Relaxed structures from a DFT study of these cases:
- an O vacancy with added H near the interface of amorphous SiO2 on amorphous InGaZnO4
- an O vacancy near the interface of amorphous SiO2 on amorphous InGaZnO4

They can include metastable forms and reference structures, such as a clean host or a free molecule. Learned potentials proposed many of the starting structures, and made any amorphous part.

A periodic cell (Ga20HIn20O149Si35Zn20, charge +3), relaxed in r2SCAN:
245
Lattice="11 0 0 0 11 0 0 0 26.3236" pbc="T T T"
O 7.028 4.522 0.02
Zn 1.063 5.743 -0.002
O 4.439 7.482 0.015
Si 9.486 9.835 0.028
O 7.818 10.01 0.2
O 10.296 0.168 0.269
O 1.63 7.669 0.445
O 4.74 3.911 0.508
Ga 6.414 0.194 0.613
O 6.736 1.944 0.562
O 2.454 2.471 0.564
O 2.833 10.562 0.782
In 5.521 5.864 0.927
O 6.953 7.35 1.042
Zn 9.485 1.673 1.06
O 9.993 8.676 1.099
O 9.359 5.287 1.465
H 8.551 4.814 1.736
O 1.36 4.943 1.704
Zn 3.159 3.982 1.832
In 1.841 1.099 1.974
Ga 0.777 8.571 1.959
Zn 4.058 9.687 2.149
In 8.695 7.342 2.163
O 5.762 10.706 2.275
O 0.001 2.28 2.406
Ga 10.935 4.128 2.465
O 4.41 5.55 2.671
O 8.665 0.978 2.817
O 2.52 8.543 2.899
O 0.655 10.394 2.895
O 5.938 3.035 3.122
O 10.759 7.494 3.203
O 2.885 2.671 3.293
O 3.319 0.078 3.359
Zn 7.375 10.403 3.408
Zn 3.643 7.088 3.707
O 8.044 8.65 3.683
In 4.905 1.33 3.755
Zn 7.575 2.268 3.767
O 7.19 5.667 3.829
Ga 5.606 4.683 3.863
In 10.384 0.89 4.14
O 10.339 4.707 4.09
Ga 2.052 10.008 4.124
Zn 0.611 6.112 4.405
O 5.059 8.15 4.505
O 6.701 0.655 4.752
O 2.401 6.191 4.846
In 9.774 8.417 4.875
Zn 6.798 7.38 4.965
O 1.336 0.943 5.126
Ga 2.461 2.428 5.075
In 8.602 4.823 5.333
O 9.484 2.225 5.504
O 4.698 4.734 5.478
O 10.313 10.233 5.574
O 4.112 1.755 5.678
O 7.07 3.379 5.66
O 8.614 6.923 5.797
O 2.379 9.384 5.799
O 0.142 7.272 6.11
Zn 4.689 8.877 6.194
O 1.907 3.665 6.311
Ga 3.042 5.196 6.279
In 7.699 1.432 6.484
Ga 5.549 3.754 6.832
Ga 1.69 7.959 6.797
In 1.35 10.953 7.048
O 6.211 7.82 7.056
Zn 10.369 2.747 7.214
Ga 4.357 0.869 7.308
O 9.368 4.897 7.361
O 2.836 6.681 7.431
O 7.83 10.618 7.445
Ga 9.87 6.747 7.46
Zn 9.732 10.133 7.506
O 4.569 10.101 7.615
O 5.863 1.91 7.686
O 3.924 4.098 7.911
O 6.49 5.002 7.865
Ga 7.348 8.927 7.946
O 10.677 0.754 8.008
O 2.675 1.26 8.002
O 9.144 8.344 8.149
O 8.56 2.453 8.229
O 1.249 9.152 8.199
Ga 2.348 3.076 8.306
Ga 7.918 4.148 8.646
Zn 5.736 6.663 8.598
O 0.54 3.391 8.683
O 0.277 6.389 8.78
Ga 6.425 1.484 9.488
In 2.286 6.833 9.501
Zn 9.567 1.285 9.555
Ga 10.759 4.816 9.558
O 4.274 7.606 9.567
O 6.803 9.046 9.706
Zn 4.776 4.093 9.823
In 4.695 9.581 9.826
O 4.902 0.628 9.992
O 6.586 3.285 9.964
O 8.944 4.874 10.017
O 3.073 2.968 10.139
Zn 0.955 9.558 10.11
O 7.809 0.735 10.464
O 6.315 6.158 10.549
O 3.505 5.489 10.65
O 10.341 10.524 10.703
In 8.395 9.554 10.934
O 2.764 10.099 10.851
In 3.124 1.12 11.069
O 1.398 7.918 11.111
O 0.539 4.957 11.255
Ga 7.96 5.846 11.31
O 9.776 2.336 11.356
Ga 4.782 6.681 11.436
Zn 2.329 4.145 11.498
O 9.015 7.321 11.68
In 7.739 2.593 11.831
O 1.317 1.696 12.047
Ga 10.709 0.849 12.079
O 4.777 8.479 12.064
O 5.74 2.403 12.344
In 0.204 6.835 12.423
Zn 10.6 3.786 12.522
O 7.66 4.569 12.611
In 2.746 8.909 12.8
O 7.631 9.491 12.85
O 3.606 1.08 13.139
O 4.614 5.675 13.121
O 2.464 4.151 13.439
O 2.239 6.835 13.416
Ga 5.79 9.153 13.54
O 9.921 10.911 13.456
Si 5.131 1.478 13.565
O 10.289 5.413 13.648
Zn 8.563 7.893 13.589
O 5.95 0.078 13.676
O 1.372 10.143 13.732
O 10.47 8.304 13.778
In 6.016 4.177 13.945
Si 3.153 5.58 13.925
Zn 7.904 0.108 14.01
O 8.243 2.025 13.981
O 10.842 2.594 14.033
In 1.981 2.111 14.097
Si 10.886 9.801 14.226
O 6.702 7.706 14.371
O 4.12 9.148 14.526
O 5.135 2.504 14.79
Si 9.486 2.506 14.943
Si 9.8 5.396 15.201
O 8.702 6.601 15.398
O 9.099 3.973 15.499
O 3.458 5.547 15.504
O 6.396 5.271 15.565
Si 7.049 6.7 15.626
O 10.455 9.985 15.784
O 2.073 2.032 16.07
Si 4.1 9.663 16.086
O 9.803 1.525 16.18
O 0.062 5.58 16.17
O 5.438 10.56 16.24
O 7.957 10.782 16.336
O 2.787 10.516 16.437
Si 9.566 0.005 16.671
O 6.69 7.411 17.02
O 4.468 3.689 17.127
Si 3.644 5.054 17.05
O 4.263 8.454 17.124
Si 6.574 0.15 17.199
Si 2.498 0.954 17.17
O 6.363 1.738 17.402
O 2.144 4.871 17.651
Si 0.644 5.477 17.67
Si 5.308 7.476 17.877
O 3.835 1.343 18.014
Si 5.011 2.455 17.987
O 4.501 6.087 17.961
O 0.702 7.006 18.217
O 9.884 10.808 18.225
O 1.315 0.776 18.252
O 10.664 4.586 18.617
O 6.613 10.44 18.643
Si 10.964 0.671 19.101
O 10.239 2.09 19.341
O 5.817 8.027 19.322
O 5.386 2.953 19.491
O 2.751 8.144 19.546
Si 1.32 7.39 19.649
Si 10.413 3.591 19.868
Si 6.007 9.564 19.854
O 4.502 9.977 20.309
O 1.571 6.014 20.443
O 3.111 3.803 20.492
O 0.322 8.358 20.471
O 0.282 10.983 20.519
Si 4.697 3.695 20.733
O 9.135 4.014 20.796
Si 3.477 8.841 20.822
O 0.631 3.623 20.923
O 5.197 5.232 20.906
Si 1.872 4.603 21.12
O 6.907 9.76 21.17
Si 0.738 9.673 21.333
O 4.202 7.665 21.706
O 2.324 9.596 21.668
Si 5.134 6.385 22.028
O 4.932 2.871 22.115
O 6.665 6.797 22.272
Si 8.822 3.807 22.359
O 7.489 2.95 22.532
O 2.09 4.948 22.69
O 9.05 7.886 22.716
Si 6.933 10.264 22.72
O 0.006 9.661 22.761
O 6.179 0.688 22.957
O 8.517 10.499 23.043
Si 6.111 2.294 23.051
O 8.626 5.256 23.14
Si 7.978 6.782 23.164
O 9.989 3.131 23.255
Si 9.564 9.308 23.337
O 4.559 5.692 23.421
O 6.364 9.12 23.691
Si 3.123 5.119 23.89
O 5.856 2.79 24.584
Si 10.617 3.243 24.738
O 3.143 3.71 24.677
O 0.932 2.338 24.767
O 7.731 6.852 24.791
O 3.186 0.94 24.854
O 2.546 6.298 24.934
O 3.006 9.134 24.938
O 9.698 9.101 24.933
O 10.861 4.886 25.079
Si 2.467 2.355 25.275
In 8.789 5.15 25.546
In 6.467 8.468 25.595
Si 3.516 10.544 25.627
Si 2.925 7.72 25.74
O 9.482 2.969 25.885
O 5.138 10.354 25.883
Si 6.049 3.208 26.134

A periodic cell (Ga20HIn20O149Si35Zn20, charge +3), relaxed in r2SCAN:
245
Lattice="11 0 0 0 11 0 0 0 26.3236" pbc="T T T"
O 4.408 7.444 0.011
O 10.101 0.226 0.086
Zn 0.919 5.801 0.115
O 7.741 9.944 0.189
O 6.839 1.907 0.513
O 1.591 7.698 0.485
O 2.369 2.545 0.577
O 4.775 3.821 0.584
Ga 6.394 0.175 0.664
O 2.784 10.629 0.846
In 5.512 5.805 0.912
O 7.006 7.229 0.941
O 9.976 8.762 1.133
Zn 9.552 1.517 1.285
O 9.621 5.482 1.31
O 1.372 4.995 1.791
Zn 3.101 3.999 1.902
In 1.854 1.195 2.047
Ga 0.763 8.636 1.978
In 8.738 7.247 2.14
Zn 4.044 9.736 2.188
O 5.783 10.701 2.342
O 10.93 2.384 2.384
Ga 10.786 4.269 2.367
O 4.359 5.549 2.668
O 2.506 8.599 2.913
O 0.636 10.494 2.927
O 8.665 0.964 2.951
O 5.828 2.946 3.151
O 10.782 7.596 3.251
O 3.337 0.108 3.427
O 2.737 2.685 3.39
Zn 7.415 10.359 3.466
O 8.01 8.565 3.617
Zn 3.597 7.104 3.718
Zn 7.522 2.279 3.762
Ga 5.556 4.64 3.821
O 7.089 5.683 3.819
In 4.951 1.237 3.976
O 10.29 4.785 4.068
Ga 2.03 10.068 4.17
In 10.421 0.901 4.255
Zn 0.621 6.145 4.327
O 5.012 8.156 4.539
O 6.773 0.575 4.86
Zn 6.76 7.411 4.917
In 9.705 8.455 4.901
O 2.377 6.242 4.957
Ga 2.433 2.294 5.171
O 1.363 0.755 5.282
In 8.538 4.911 5.266
O 7.193 3.325 5.54
O 4.688 4.623 5.457
O 9.723 2.294 5.628
O 9.748 10.36 5.593
O 4.074 1.725 5.832
O 8.539 6.953 5.822
O 2.273 9.245 5.76
O 0.086 7.283 6.079
Zn 4.677 8.913 6.218
O 1.784 3.626 6.319
Ga 3.077 5.093 6.306
In 7.945 1.412 6.456
Ga 1.751 7.728 6.68
Zn 10.798 3.406 6.795
Ga 5.613 3.674 6.784
O 6.218 7.954 7.108
O 9.468 4.863 7.241
In 1.79 10.709 7.295
Ga 9.871 6.754 7.446
O 6.041 1.954 7.536
O 2.906 6.543 7.452
O 4.187 10.13 7.549
Ga 4.483 0.944 7.625
Zn 9.759 10.221 7.609
O 6.578 4.969 7.758
O 3.946 4.029 7.886
O 7.754 10.805 7.859
O 9.178 8.39 8.088
Ga 7.399 8.968 8.052
O 2.735 1.323 8.195
O 0.066 0.364 8.294
O 8.595 2.325 8.349
O 1.522 8.827 8.295
Ga 2.406 3.099 8.469
Zn 5.762 6.625 8.538
O 0.531 3.355 8.748
Ga 7.925 4.052 8.652
O 0.291 6.362 8.72
Ga 6.868 1.303 9.267
Zn 10.221 1.747 9.346
In 2.311 6.995 9.461
O 4.361 7.619 9.528
O 5.059 0.659 9.604
Ga 10.777 4.87 9.6
O 6.856 8.966 9.809
O 6.669 3.172 9.893
Zn 4.906 4.066 9.905
O 8.947 4.94 9.916
In 4.771 9.584 9.852
Zn 0.95 9.59 10.086
O 3.172 3.029 10.241
O 6.265 5.993 10.513
O 3.467 5.551 10.604
O 7.731 0.638 10.755
O 2.862 10.126 10.791
O 10.378 10.402 10.822
In 3.203 1.131 11.015
In 8.421 9.612 11.042
O 1.424 7.97 11.15
O 9.827 2.354 11.251
O 0.537 4.978 11.277
Ga 7.948 5.808 11.285
Ga 4.772 6.676 11.399
Zn 2.365 4.246 11.539
O 8.989 7.269 11.705
In 7.721 2.502 11.785
Ga 10.694 0.829 12.024
O 1.333 1.639 11.97
O 4.791 8.467 12.051
O 5.685 2.449 12.327
In 0.215 6.862 12.437
Zn 10.538 3.804 12.501
O 7.709 4.497 12.561
In 2.75 8.917 12.796
O 7.65 9.44 12.959
O 3.605 1.058 13.096
O 4.614 5.65 13.098
O 2.252 6.833 13.422
Si 5.121 1.476 13.542
O 2.466 4.147 13.465
Ga 5.804 9.127 13.547
O 9.921 10.951 13.467
O 5.945 0.077 13.613
O 10.297 5.424 13.646
Zn 8.558 7.822 13.62
O 1.374 10.15 13.734
O 10.462 8.32 13.767
In 6.031 4.139 13.903
Si 3.166 5.579 13.932
Zn 7.89 0.112 14.024
O 8.233 2.032 13.961
In 1.955 2.071 14.031
O 10.832 2.591 13.978
Si 10.877 9.818 14.212
O 6.638 7.632 14.376
O 4.128 9.151 14.51
O 5.143 2.47 14.788
Si 9.491 2.5 14.91
Si 9.803 5.396 15.193
O 8.681 6.583 15.383
O 9.13 3.964 15.493
O 3.468 5.576 15.512
O 6.413 5.194 15.551
Si 7.021 6.642 15.622
O 10.443 9.978 15.776
O 2.053 1.991 16.011
O 9.813 1.522 16.148
Si 4.107 9.657 16.071
O 0.057 5.63 16.161
O 5.436 10.57 16.225
O 7.944 10.806 16.328
O 2.784 10.489 16.424
Si 9.559 0.009 16.651
O 6.681 7.334 17.034
Si 2.482 0.934 17.129
O 4.438 3.692 17.117
Si 3.621 5.061 17.051
O 4.283 8.445 17.101
Si 6.562 0.162 17.197
O 6.341 1.746 17.426
O 2.115 4.876 17.643
Si 0.625 5.506 17.661
Si 5.298 7.458 17.879
O 3.807 1.341 17.984
Si 4.975 2.458 17.98
O 4.464 6.087 17.985
O 1.307 0.746 18.219
O 0.696 7.023 18.234
O 9.861 10.82 18.21
O 10.614 4.627 18.586
O 6.608 10.435 18.634
Si 10.957 0.673 19.071
O 10.27 2.112 19.291
O 5.796 8.032 19.32
O 5.31 2.968 19.492
O 2.722 8.223 19.53
Si 1.32 7.421 19.656
Si 10.354 3.615 19.818
Si 5.998 9.567 19.849
O 4.503 10.011 20.312
O 3.024 3.761 20.542
O 1.637 6.062 20.46
O 0.308 8.363 20.496
O 0.247 10.998 20.502
Si 4.621 3.707 20.735
O 9.015 3.95 20.701
Si 3.448 8.901 20.817
O 0.524 3.734 20.918
O 5.082 5.258 20.896
Si 1.817 4.632 21.141
O 6.906 9.744 21.167
Si 0.703 9.7 21.334
O 4.15 7.713 21.698
O 2.293 9.653 21.668
Si 5.06 6.419 22.012
O 4.905 2.909 22.12
O 6.602 6.808 22.231
Si 8.764 3.838 22.284
O 7.463 2.97 22.617
O 8.989 7.925 22.648
O 2.003 4.938 22.729
Si 6.878 10.259 22.715
O 10.95 9.7 22.756
O 6.134 0.693 22.884
Si 6.063 2.289 23.047
O 8.637 5.304 22.997
O 9.991 3.165 23.123
Si 7.945 6.784 23.079
O 8.451 10.504 23.11
Si 9.515 9.308 23.33
O 4.478 5.75 23.414
O 6.256 9.146 23.688
Si 3.056 5.164 23.91
O 5.773 2.681 24.602
Si 10.633 3.309 24.576
O 0.939 2.412 24.694
O 3.149 3.765 24.715
O 7.689 6.87 24.701
O 3.15 0.975 24.91
O 9.657 9.03 24.924
O 2.453 6.329 24.951
O 2.96 9.164 25.011
O 10.764 4.855 25.127
H 8.871 2.106 25.287
Si 2.451 2.411 25.293
In 6.395 8.435 25.571
O 9.421 2.811 25.661
In 8.755 5.366 25.705
Si 3.468 10.579 25.69
Si 2.88 7.723 25.77
O 5.084 10.362 25.957
Si 6.053 3.156 26.122
O 7 4.491 26.194
Si 9.404 9.806 26.317

A periodic cell (Ga20HIn20O149Si35Zn20, charge +1), relaxed in r2SCAN:
245
Lattice="11 0 0 0 11 0 0 0 26.3236" pbc="T T T"
O 6.929 4.591 -0.003
Si 9.285 10.055 0.049
O 4.795 10.365 0.009
O 7.637 10.077 0.123
O 9.764 0.636 0.256
O 6.809 1.968 0.461
O 1.528 7.51 0.524
O 4.685 3.799 0.56
Zn 0.433 5.798 0.642
Ga 6.29 0.237 0.733
O 2.257 2.525 0.766
O 2.145 10.505 0.808
In 5.409 5.835 0.938
Zn 8.819 2.511 0.995
O 9.504 6.019 1.008
O 6.636 7.534 1.145
O 9.933 9.134 1.204
In 8.626 7.585 1.923
Zn 2.956 3.924 2.038
Ga 0.988 8.686 1.973
In 1.98 1.027 2.249
O 0.966 4.672 2.195
O 6.097 10.786 2.477
O 4.296 5.402 2.676
Zn 4.686 9.365 2.742
Ga 10.517 3.518 2.778
O 2.763 8.458 2.835
O 6.058 2.844 3.133
O 10.958 7.451 3.066
O 0.786 10.226 3.134
O 0.383 1.963 3.232
O 3.575 10.926 3.348
O 3.142 2.543 3.47
Zn 7.931 2.499 3.453
O 8.174 8.546 3.691
Ga 5.563 4.502 3.775
Zn 3.666 6.984 3.784
O 7.027 5.616 3.886
Zn 0.744 5.818 3.917
Zn 7.444 10.292 3.87
In 5.095 1.212 4.027
O 8.598 0.835 4.188
Ga 2.295 9.853 4.173
O 5.156 8.196 4.278
O 10.26 4.444 4.429
In 10.677 0.587 4.663
In 9.972 8.15 4.799
O 2.398 6.087 4.9
Zn 6.847 7.39 4.893
Ga 2.604 2.204 5.218
O 6.201 10.872 5.277
O 1.787 0.55 5.377
O 4.775 4.563 5.435
In 8.35 4.921 5.431
O 7.297 3.098 5.53
O 2.676 8.98 5.705
O 8.593 6.94 5.846
O 10.626 9.808 5.752
O 4.31 1.889 5.923
Zn 5.062 9.296 5.997
O 0.199 6.937 6.074
O 10.13 1.826 6.306
O 1.863 3.556 6.265
Zn 10.866 3.626 6.309
Ga 3.163 4.974 6.276
In 7.951 1.22 6.371
Ga 1.888 7.509 6.509
Ga 5.628 3.473 6.732
O 6.236 7.918 6.954
O 9.478 4.742 7.271
In 2.026 10.462 7.26
O 3.038 6.389 7.42
O 8.215 10.457 7.427
Ga 10.033 6.585 7.514
O 6.162 1.805 7.617
O 6.637 4.88 7.601
Zn 10.08 9.786 7.637
O 4.259 10.129 7.577
Ga 4.531 0.945 7.703
O 4.015 3.898 7.893
Ga 7.546 8.805 7.895
O 1.552 8.588 8.148
O 2.757 1.268 8.156
O 9.244 8.086 8.273
Zn 10.384 1.636 8.355
O 8.512 2.199 8.447
Zn 5.679 6.588 8.369
Ga 2.405 3.029 8.461
O 0.345 10.973 8.456
Ga 7.972 4.003 8.604
O 0.569 3.224 8.757
O 0.394 6.112 8.763
Ga 6.837 1.455 9.42
In 2.293 6.955 9.392
O 4.356 7.619 9.483
O 6.866 9.088 9.598
O 5.04 0.701 9.687
Ga 10.785 4.649 9.67
In 4.781 9.592 9.775
O 6.635 3.291 9.913
Zn 4.847 4.094 9.857
O 8.948 4.916 9.9
Zn 0.929 9.65 9.997
O 3.141 3.023 10.245
O 6.271 6.08 10.401
O 3.478 5.546 10.571
O 2.846 10.116 10.732
O 10.313 10.348 10.839
O 7.677 0.689 10.861
In 8.374 9.62 10.923
In 3.144 1.12 10.993
O 1.385 7.999 11.075
Ga 7.924 5.843 11.201
O 0.532 4.973 11.329
Ga 4.773 6.72 11.314
O 9.764 2.537 11.405
Zn 2.36 4.261 11.527
O 8.953 7.301 11.652
Ga 10.569 0.913 11.817
In 7.733 2.651 11.825
O 1.269 1.612 11.956
O 4.766 8.501 12.024
O 5.696 2.509 12.337
In 0.138 6.912 12.347
Zn 10.555 3.851 12.619
O 7.605 4.647 12.571
In 2.693 8.93 12.728
O 7.576 9.471 12.839
O 3.596 1.111 13.065
O 4.566 5.723 13.069
O 9.917 0.066 13.393
O 2.185 6.868 13.384
Si 5.104 1.539 13.534
O 2.451 4.17 13.454
Ga 5.752 9.197 13.524
O 5.925 0.134 13.643
Zn 8.504 7.883 13.555
Zn 7.903 0.201 13.735
O 10.23 5.514 13.651
O 10.398 8.401 13.679
O 1.361 10.171 13.738
In 5.958 4.226 13.896
Si 3.112 5.624 13.892
In 1.889 2.042 13.985
O 8.203 2.102 13.999
O 10.842 2.693 14.138
Si 10.826 9.898 14.128
O 6.624 7.746 14.389
O 4.069 9.216 14.499
O 5.106 2.537 14.779
Si 9.448 2.557 14.967
Si 9.741 5.46 15.193
O 8.639 6.659 15.408
O 9.059 4.035 15.52
O 6.346 5.299 15.541
O 3.412 5.639 15.482
Si 6.983 6.735 15.621
O 10.361 10.042 15.692
O 2.116 2.05 15.959
Si 4.037 9.702 16.066
O 9.704 1.562 16.21
O 0.009 5.67 16.154
O 5.367 10.601 16.26
O 7.886 10.768 16.446
O 2.726 10.537 16.482
Si 9.491 0.018 16.639
Si 3.58 5.113 17.012
O 6.628 7.418 17.039
Si 2.462 1.023 17.122
O 4.4 3.746 17.078
O 4.196 8.475 17.093
Si 6.502 0.186 17.226
O 6.309 1.784 17.393
O 2.081 4.931 17.63
Si 0.571 5.506 17.646
Si 4.959 2.522 17.94
Si 5.234 7.51 17.867
O 3.779 1.416 18.003
O 4.426 6.123 17.965
O 1.245 0.969 18.189
O 9.906 10.783 18.174
O 0.579 7.004 18.274
O 10.588 4.566 18.543
O 6.46 10.529 18.709
Si 10.909 0.73 19.031
O 10.064 2.085 19.318
O 5.711 8.079 19.322
O 5.35 3.067 19.429
O 2.613 8.119 19.605
Si 1.17 7.386 19.712
Si 10.337 3.588 19.804
Si 5.864 9.607 19.884
O 4.349 9.981 20.343
O 0.292 0.04 20.434
O 3.106 3.964 20.446
O 0.176 8.396 20.496
O 1.367 6.028 20.557
Si 4.691 3.83 20.671
O 0.636 3.522 20.754
O 9.128 4.125 20.779
O 5.226 5.353 20.863
Si 3.339 8.838 20.868
Si 1.78 4.578 21.101
O 6.737 9.773 21.234
Si 0.621 9.735 21.304
O 2.184 9.591 21.714
O 4.057 7.672 21.76
O 4.962 3.017 22.047
Si 5.01 6.405 22.066
Si 8.826 3.954 22.353
O 6.499 6.929 22.388
O 7.537 3.029 22.589
O 1.932 4.751 22.697
O 10.823 9.845 22.69
O 8.919 8.024 22.834
Si 6.737 10.354 22.761
O 6.064 0.821 22.876
Si 6.097 2.419 23.015
O 10.116 3.378 23.146
O 8.542 5.4 23.131
O 8.317 10.591 23.112
Si 7.842 6.899 23.229
O 4.389 5.584 23.354
Si 9.438 9.472 23.371
O 6.072 9.338 23.806
Si 2.926 5.096 23.901
O 5.784 2.857 24.552
Si 10.573 3.448 24.7
O 2.364 6.382 24.731
O 2.94 3.73 24.798
O 7.56 6.997 24.835
O 0.713 2.321 24.984
O 9.745 9.438 24.966
O 3.008 0.96 25.102
O 2.841 9.12 25.093
O 10.922 4.963 25.195
Si 2.289 2.396 25.474
O 9.201 3.17 25.559
In 8.717 5.343 25.576
In 6.132 8.504 25.639
Si 2.743 7.607 25.72
Si 3.18 10.521 25.887
H 10.437 0.966 25.959
Si 5.991 3.253 26.102
O 4.292 7.316 26.216

A periodic cell (Ga20HIn20O149Si35Zn20, charge +1), relaxed in r2SCAN:
245
Lattice="11 0 0 0 11 0 0 0 26.3236" pbc="T T T"
O 6.85 4.54 0.004
Si 9.33 10.129 0.142
O 4.745 10.3 0.093
O 7.665 10.083 0.155
O 6.756 1.921 0.473
O 1.581 7.414 0.516
O 9.854 0.603 0.648
O 4.612 3.715 0.604
Zn 0.427 5.744 0.558
O 2.075 2.385 0.701
O 2.009 10.328 0.704
Ga 6.272 0.182 0.761
Zn 8.814 2.338 0.933
In 5.419 5.818 0.971
O 9.495 5.918 1.019
O 9.99 9.027 1.143
O 6.654 7.51 1.151
In 0.833 0.81 1.512
Zn 2.967 3.794 1.868
In 8.655 7.545 1.875
Ga 1.033 8.617 1.941
O 0.921 4.636 2.122
O 6.173 10.753 2.515
Ga 10.374 3.616 2.724
O 4.279 5.409 2.672
O 2.78 8.537 2.813
Zn 4.677 9.423 2.781
O 0.302 2.017 3.119
O 0.013 7.419 3.053
O 0.701 10.242 3.058
O 5.967 2.838 3.159
O 3.666 0.022 3.393
H 1.787 2.574 3.38
Zn 7.891 2.579 3.424
O 2.704 2.881 3.638
O 8.216 8.522 3.638
Ga 5.534 4.526 3.785
Zn 0.813 5.771 3.832
Zn 3.65 7.032 3.756
Zn 7.573 10.288 3.85
O 7.029 5.599 3.868
In 5.235 1.122 4.088
Ga 2.288 10.055 4.071
O 8.6 0.913 4.153
O 5.162 8.204 4.302
O 10.275 4.475 4.424
In 10.665 0.657 4.658
Zn 6.876 7.406 4.841
In 10.011 8.138 4.764
O 2.398 6.123 4.892
O 6.353 10.828 5.333
O 1.737 0.612 5.36
Ga 2.647 2.207 5.382
In 8.352 4.945 5.447
O 7.304 3.115 5.521
O 4.776 4.584 5.451
O 2.546 9.073 5.611
O 10.446 9.877 5.706
O 8.592 6.963 5.814
O 4.378 1.901 5.881
Zn 5.119 9.293 6.004
O 0.203 6.988 6.097
O 10.143 1.882 6.301
Zn 10.883 3.683 6.307
Ga 3.175 5.027 6.277
In 7.976 1.229 6.369
O 1.886 3.599 6.389
Ga 1.903 7.562 6.458
Ga 5.653 3.508 6.745
O 6.271 7.944 6.986
In 2.046 10.474 7.233
O 9.505 4.781 7.277
O 3.064 6.46 7.391
Ga 10.059 6.62 7.531
O 4.264 10.136 7.542
O 6.182 1.829 7.609
O 6.679 4.906 7.594
Zn 10.076 9.834 7.626
O 8.201 10.553 7.596
Ga 4.572 0.943 7.731
O 4.059 3.936 7.909
Ga 7.561 8.849 7.928
O 2.784 1.325 8.033
O 1.575 8.615 8.142
O 9.264 8.125 8.267
O 0.374 0.001 8.426
Zn 10.411 1.665 8.355
O 8.542 2.233 8.445
Zn 5.717 6.615 8.385
Ga 2.421 3.068 8.452
Ga 7.993 4.026 8.614
O 0.587 3.227 8.815
O 0.413 6.125 8.777
Ga 6.896 1.453 9.394
In 2.309 6.977 9.374
O 4.368 7.629 9.492
O 6.875 9.056 9.643
O 5.066 0.7 9.666
Ga 10.797 4.664 9.686
In 4.8 9.595 9.8
O 6.658 3.29 9.911
Zn 4.872 4.102 9.858
O 8.962 4.943 9.908
Zn 0.948 9.662 9.976
O 3.163 3.018 10.235
O 6.27 6.07 10.406
O 3.477 5.553 10.563
O 2.865 10.14 10.726
O 10.334 10.37 10.817
O 7.691 0.693 10.863
In 8.399 9.628 10.932
In 3.163 1.136 11.026
O 1.403 8.017 11.075
Ga 7.928 5.855 11.21
O 0.54 4.984 11.346
Ga 4.771 6.722 11.315
O 9.766 2.551 11.414
Zn 2.366 4.261 11.517
O 8.961 7.312 11.656
Ga 10.581 0.929 11.809
In 7.731 2.656 11.825
O 1.28 1.633 11.963
O 4.77 8.508 12.028
O 5.692 2.509 12.336
In 0.153 6.92 12.347
Zn 10.553 3.863 12.631
O 7.608 4.652 12.574
In 2.7 8.935 12.734
O 7.588 9.479 12.846
O 3.602 1.116 13.091
O 4.571 5.728 13.068
O 9.927 0.074 13.377
O 2.46 4.173 13.447
O 2.192 6.872 13.39
Si 5.115 1.546 13.546
Ga 5.761 9.203 13.53
O 5.933 0.139 13.649
Zn 8.516 7.889 13.561
Zn 7.913 0.21 13.73
O 10.229 5.528 13.656
O 10.409 8.411 13.672
O 1.37 10.182 13.737
In 5.967 4.237 13.902
Si 3.119 5.625 13.892
In 1.889 2.057 13.995
O 8.207 2.108 14.002
O 10.844 2.702 14.15
Si 10.833 9.909 14.121
O 6.631 7.748 14.385
O 4.077 9.218 14.506
O 5.131 2.546 14.788
Si 9.447 2.563 14.976
Si 9.743 5.468 15.199
O 8.644 6.67 15.418
O 9.058 4.043 15.523
O 6.352 5.308 15.548
O 3.422 5.628 15.482
Si 6.987 6.745 15.626
O 10.357 10.052 15.68
O 2.141 2.07 15.964
Si 4.041 9.707 16.073
O 9.698 1.564 16.217
O 0.014 5.674 16.157
O 5.373 10.6 16.271
O 2.73 10.549 16.478
O 7.889 10.762 16.473
Si 9.494 0.017 16.645
Si 3.586 5.108 17.015
O 6.623 7.435 17.037
Si 2.471 1.034 17.123
O 4.41 3.744 17.092
O 4.187 8.481 17.106
Si 6.503 0.181 17.247
O 6.316 1.78 17.412
O 2.085 4.931 17.628
Si 0.571 5.494 17.65
Si 5.231 7.513 17.87
O 3.785 1.414 18.014
Si 4.966 2.52 17.957
O 4.432 6.122 17.963
O 1.247 0.988 18.178
O 9.929 10.767 18.172
O 0.565 6.981 18.301
O 10.592 4.537 18.53
O 6.445 10.524 18.73
Si 10.923 0.722 19.031
O 10.056 2.061 19.321
O 5.711 8.068 19.328
O 5.351 3.061 19.449
O 2.602 8.068 19.638
Si 1.143 7.368 19.743
Si 10.33 3.568 19.797
Si 5.849 9.594 19.9
O 0.334 0.034 20.425
O 3.109 4.033 20.399
O 4.328 9.95 20.354
O 0.156 8.401 20.503
O 1.3 6.022 20.618
O 0.636 3.499 20.74
Si 4.681 3.838 20.676
O 9.106 4.111 20.747
O 5.277 5.335 20.896
Si 3.333 8.8 20.892
Si 1.768 4.565 21.098
Si 0.62 9.732 21.314
O 6.712 9.752 21.256
O 2.177 9.551 21.739
O 4.066 7.642 21.783
O 4.876 3.004 22.058
Si 5.038 6.389 22.096
Si 8.778 3.961 22.319
O 6.509 6.951 22.442
O 7.446 3.098 22.57
O 1.96 4.666 22.694
O 10.817 9.876 22.688
O 6.037 0.829 22.85
Si 6.731 10.368 22.769
O 8.924 8.077 22.95
Si 6.038 2.424 23.011
O 10.042 3.324 23.097
O 8.565 5.418 23.096
O 8.307 10.641 23.085
Si 7.869 6.908 23.266
O 4.41 5.542 23.367
Si 9.444 9.557 23.418
Si 2.952 5.019 23.895
O 6.089 9.376 23.856
O 5.729 2.82 24.565
Si 10.531 3.36 24.64
O 2.367 6.288 24.73
O 0.725 2.28 24.816
O 2.972 3.653 24.801
O 7.575 6.938 24.875
O 9.78 9.656 24.995
O 2.989 0.869 25.096
O 2.898 9.023 25.053
O 10.868 4.88 25.155
Si 2.251 2.317 25.398
O 9.166 3.08 25.521
In 8.682 5.238 25.592
Si 2.779 7.519 25.698
In 6.167 8.47 25.651
Si 3.157 10.427 25.874
Si 5.922 3.193 26.122
O 4.331 7.236 26.177
